Relaxed point defects in NiWO4 (P2/c)

Each is one defect in a periodic cell, named by the atoms that it adds and removes. Nearby atoms may have rearranged, and its site needn't be the most stable one. Unless it was free, the lattice is the bulk crystal's, which may come from another functional.

One O vacancy (Ni16O63W16), relaxed in r2SCANh:
95
Lattice="-9.1732 -5.6548 -0.0045 0 -11.3097 0 0.0221 5.6548 9.7822" pbc="T T T"
O -7.902 -9.093 0.339
O -3.318 -9.081 0.343
O -3.308 -3.439 0.35
O -8.088 -12.072 0.441
O -3.481 -11.993 0.473
O -8.073 -6.321 0.494
O -3.484 -6.344 0.487
W -6.862 -13.132 1.192
Ni -4.596 -10.409 1.226
Ni -0.023 -10.427 1.245
W -6.893 -7.455 1.237
W -2.298 -7.459 1.236
Ni -0.004 -4.772 1.227
W -2.311 -1.807 1.23
Ni -4.581 -4.761 1.262
O -5.679 -12.02 1.958
O -5.702 -6.358 1.996
O -1.11 -6.344 1.983
O -1.123 -0.71 1.996
O -5.883 -9.091 2.119
O -1.292 -9.094 2.117
O -5.905 -3.449 2.089
O -1.29 -3.447 2.125
O -7.912 -13.549 2.726
O -7.902 -7.871 2.784
O -3.301 -7.865 2.792
O -3.312 -2.22 2.785
O -8.06 -10.62 2.915
O -3.484 -10.612 2.923
O -8.077 -4.95 2.907
O -3.474 -4.964 2.944
W -6.885 -9.497 3.68
W -2.301 -9.499 3.678
Ni -4.593 -6.548 3.688
Ni 0.006 -6.548 3.671
W -6.897 -3.838 3.673
W -2.282 -3.846 3.683
Ni -4.59 -0.892 3.671
Ni -0.007 -0.89 3.679
O -5.696 -10.613 4.423
O -1.099 -4.956 4.439
O -5.7 -4.944 4.414
O -1.114 0.698 4.426
O -5.886 -7.86 4.56
O -1.284 -7.863 4.567
O -5.892 -2.198 4.552
O -1.293 -2.207 4.568
O -7.885 -9.089 5.237
O -3.3 -9.087 5.233
O -7.9 -3.424 5.223
O -3.3 -3.43 5.237
O -8.067 -11.986 5.376
O -8.068 -6.329 5.36
O -3.475 -6.341 5.376
O -3.49 -0.683 5.374
Ni -4.594 -10.398 6.124
W -6.884 -7.436 6.13
W -2.283 -7.45 6.124
Ni -4.586 -4.745 6.116
Ni 0.007 -4.741 6.148
W -6.879 -1.789 6.124
W -2.305 -1.797 6.123
Ni -0.003 0.903 6.118
O -5.697 -6.309 6.864
O -1.104 -6.336 6.883
O -5.705 -0.667 6.886
O -1.116 -0.68 6.866
O -5.831 -9.026 6.997
O -5.874 -3.421 7.004
O -1.287 -3.425 7.019
O -1.286 2.218 7.01
O -7.883 -7.851 7.671
O -3.288 -7.861 7.68
O -7.885 -2.197 7.676
O -3.299 -2.199 7.687
O -8.064 -4.946 7.811
O -3.471 -4.946 7.813
O -3.492 0.707 7.834
O -8.089 -10.558 7.878
Ni -0.002 -0.895 8.548
W -6.801 -9.501 8.554
Ni -4.568 -6.533 8.551
W -6.876 -3.838 8.563
W -2.286 -3.839 8.574
Ni -4.585 -0.886 8.586
W -2.285 1.813 8.57
Ni 0.009 4.783 8.581
O -5.692 -4.954 9.313
O -1.105 -4.947 9.344
O -1.102 0.694 9.317
O -5.831 -7.868 9.422
O -5.709 0.704 9.418
O -5.872 -2.206 9.457
O -1.267 -2.217 9.464
O -1.275 3.441 9.458
